Relaxed structures: Ni3InSn2

In Ni3InSn2, a fraction x of the Ni atoms was replaced by Pd. Every composition used one cell of 12 atoms with 6 of these sites, and the atoms and the lattice relaxed.

Ni3InSn2 (Cmmm), relaxed in r2SCAN:
{"group": "Cmmm", "cell": {"a": 5.285, "b": 9.139, "c": 4.224}, "sites": [["In", "2a", 0, 0, 0], ["Ni", "2b", 0, 0.5, 0], ["Ni", "4e", 0.25, 0.25, 0], ["Sn", "4j", 0, 0.3332, 0.5]]}

Ni3InSn2 (Cmmm), relaxed in PBEsol:
{"group": "Cmmm", "cell": {"a": 5.259, "b": 9.095, "c": 4.211}, "sites": [["In", "2a", 0, 0, 0], ["Ni", "2b", 0, 0.5, 0], ["Ni", "4e", 0.25, 0.25, 0], ["Sn", "4j", 0, 0.3332, 0.5]]}

Ni3InSn2 (Cmmm), relaxed in r2SCAN+rVV10:
{"group": "Cmmm", "cell": {"a": 5.263, "b": 9.101, "c": 4.21}, "sites": [["In", "2a", 0, 0, 0], ["Ni", "2b", 0, 0.5, 0], ["Ni", "4e", 0.25, 0.25, 0], ["Sn", "4j", 0, 0.3332, 0.5]]}

Ni3InSn2 (Cmmm), relaxed in HSE06:
{"group": "Cmmm", "cell": {"a": 5.299, "b": 9.166, "c": 4.184}, "sites": [["In", "2a", 0, 0, 0], ["Ni", "2b", 0, 0.5, 0], ["Ni", "4e", 0.25, 0.25, 0], ["Sn", "4j", 0, 0.3332, 0.5]]}

Ni3InSn2 (Cmmm), relaxed in HISS:
{"group": "Cmmm", "cell": {"a": 5.276, "b": 9.13, "c": 4.149}, "sites": [["In", "2a", 0, 0, 0], ["Ni", "2b", 0, 0.5, 0], ["Ni", "4e", 0.25, 0.25, 0], ["Sn", "4j", 0, 0.3333, 0.5]]}

Ni2PdInSn2 (Imma), relaxed in PBEsol:
{"group": "Imma", "cell": {"a": 8.581, "b": 9.292, "c": 5.398}, "sites": [["In", "4e", 0, 0.25, 0.7605], ["Ni", "4a", 0, 0, 0], ["Ni", "4e", 0, 0.25, 0.2405], ["Pd", "4b", 0, 0, 0.5], ["Sn", "8g", 0.25, 0.088, 0.25]]}

Ni2PdInSn2 (Imma), relaxed in HISS:
{"group": "Imma", "cell": {"a": 8.474, "b": 9.326, "c": 5.431}, "sites": [["In", "4e", 0, 0.25, 0.7623], ["Ni", "4a", 0, 0, 0], ["Ni", "4e", 0, 0.25, 0.2403], ["Pd", "4b", 0, 0, 0.5], ["Sn", "8g", 0.25, 0.0883, 0.25]]}

Ni3Pd3In2Sn4 (Imm2), relaxed in PBEsol:
{"group": "Imm2", "cell": {"a": 8.658, "b": 9.392, "c": 5.457}, "sites": [["In", "2a", 0, 0, 0.9874], ["In", "2b", 0, 0.5, 0.5005], ["Ni", "2a", 0, 0, 0.5112], ["Ni", "4d", 0, 0.246, 0.7491], ["Pd", "2b", 0, 0.5, 0.9872], ["Pd", "4d", 0, 0.2444, 0.2488], ["Sn", "8e", 0.2465, 0.1665, 0.5045]]}

Ni3Pd3In2Sn4 (Imm2), relaxed in r2SCAN+rVV10:
{"group": "Imm2", "cell": {"a": 8.658, "b": 9.405, "c": 5.468}, "sites": [["In", "2a", 0, 0, 0.9877], ["In", "2b", 0, 0.5, 0.5001], ["Ni", "2a", 0, 0, 0.5122], ["Ni", "4d", 0, 0.2459, 0.7491], ["Pd", "2b", 0, 0.5, 0.9863], ["Pd", "4d", 0, 0.2444, 0.2488], ["Sn", "8e", 0.2463, 0.1665, 0.5044]]}

Ni3Pd3In2Sn4 (Imm2), relaxed in HSE06:
{"group": "Imm2", "cell": {"a": 8.62, "b": 9.477, "c": 5.499}, "sites": [["In", "2a", 0, 0, 0.9872], ["In", "2b", 0, 0.5, 0.5006], ["Ni", "2a", 0, 0, 0.5116], ["Ni", "4d", 0, 0.2463, 0.7495], ["Pd", "2b", 0, 0.5, 0.9867], ["Pd", "4d", 0, 0.2448, 0.2484], ["Sn", "8e", 0.2461, 0.1663, 0.5045]]}

Ni3Pd3In2Sn4 (Imm2), relaxed in HISS:
{"group": "Imm2", "cell": {"a": 8.564, "b": 9.447, "c": 5.482}, "sites": [["In", "2a", 0, 0, 0.9858], ["In", "2b", 0, 0.5, 0.5014], ["Ni", "2a", 0, 0, 0.5112], ["Ni", "4d", 0, 0.2465, 0.7494], ["Pd", "2b", 0, 0.5, 0.9875], ["Pd", "4d", 0, 0.2448, 0.2481], ["Sn", "8e", 0.2458, 0.1663, 0.5048]]}

NiPd5In2Sn4 (Immm), relaxed in PBEsol:
{"group": "Immm", "cell": {"a": 5.581, "b": 8.752, "c": 9.591}, "sites": [["In", "2a", 0, 0, 0], ["In", "2d", 0, 0.5, 0], ["Ni", "2b", 0, 0.5, 0.5], ["Pd", "2c", 0, 0, 0.5], ["Pd", "8m", 0.25, 0.5, 0.2546], ["Sn", "8l", 0, 0.2528, 0.3378]]}

NiPd5In2Sn4 (Immm), relaxed in HISS:
{"group": "Immm", "cell": {"a": 5.615, "b": 8.684, "c": 9.645}, "sites": [["In", "2a", 0, 0, 0], ["In", "2d", 0, 0.5, 0], ["Ni", "2b", 0, 0.5, 0.5], ["Pd", "2c", 0, 0, 0.5], ["Pd", "8m", 0.2497, 0, 0.2459], ["Sn", "8l", 0, 0.2535, 0.3384]]}

Pd3InSn2 (Cmmm), relaxed in r2SCAN:
{"group": "Cmmm", "cell": {"a": 5.651, "b": 9.797, "c": 4.42}, "sites": [["In", "2a", 0, 0, 0], ["Pd", "2b", 0, 0.5, 0], ["Pd", "4e", 0.25, 0.25, 0], ["Sn", "4j", 0, 0.3335, 0.5]]}

Pd3InSn2 (Cmmm), relaxed in PBEsol:
{"group": "Cmmm", "cell": {"a": 5.613, "b": 9.726, "c": 4.401}, "sites": [["In", "2a", 0, 0, 0], ["Pd", "2b", 0, 0.5, 0], ["Pd", "4e", 0.25, 0.25, 0], ["Sn", "4j", 0, 0.3335, 0.5]]}

Pd3InSn2 (Cmmm), relaxed in r2SCAN+rVV10:
{"group": "Cmmm", "cell": {"a": 5.625, "b": 9.75, "c": 4.403}, "sites": [["In", "2a", 0, 0, 0], ["Pd", "2b", 0, 0.5, 0], ["Pd", "4e", 0.25, 0.25, 0], ["Sn", "4j", 0, 0.3335, 0.5]]}

Pd3InSn2 (Cmmm), relaxed in HSE06:
{"group": "Cmmm", "cell": {"a": 5.655, "b": 9.814, "c": 4.395}, "sites": [["In", "2a", 0, 0, 0], ["Pd", "2b", 0, 0.5, 0], ["Pd", "4e", 0.25, 0.25, 0], ["Sn", "4j", 0, 0.3336, 0.5]]}

Pd3InSn2 (Cmmm), relaxed in HISS:
{"group": "Cmmm", "cell": {"a": 5.642, "b": 9.792, "c": 4.375}, "sites": [["In", "2a", 0, 0, 0], ["Pd", "2b", 0, 0.5, 0], ["Pd", "4e", 0.25, 0.25, 0], ["Sn", "4j", 0, 0.3335, 0.5]]}
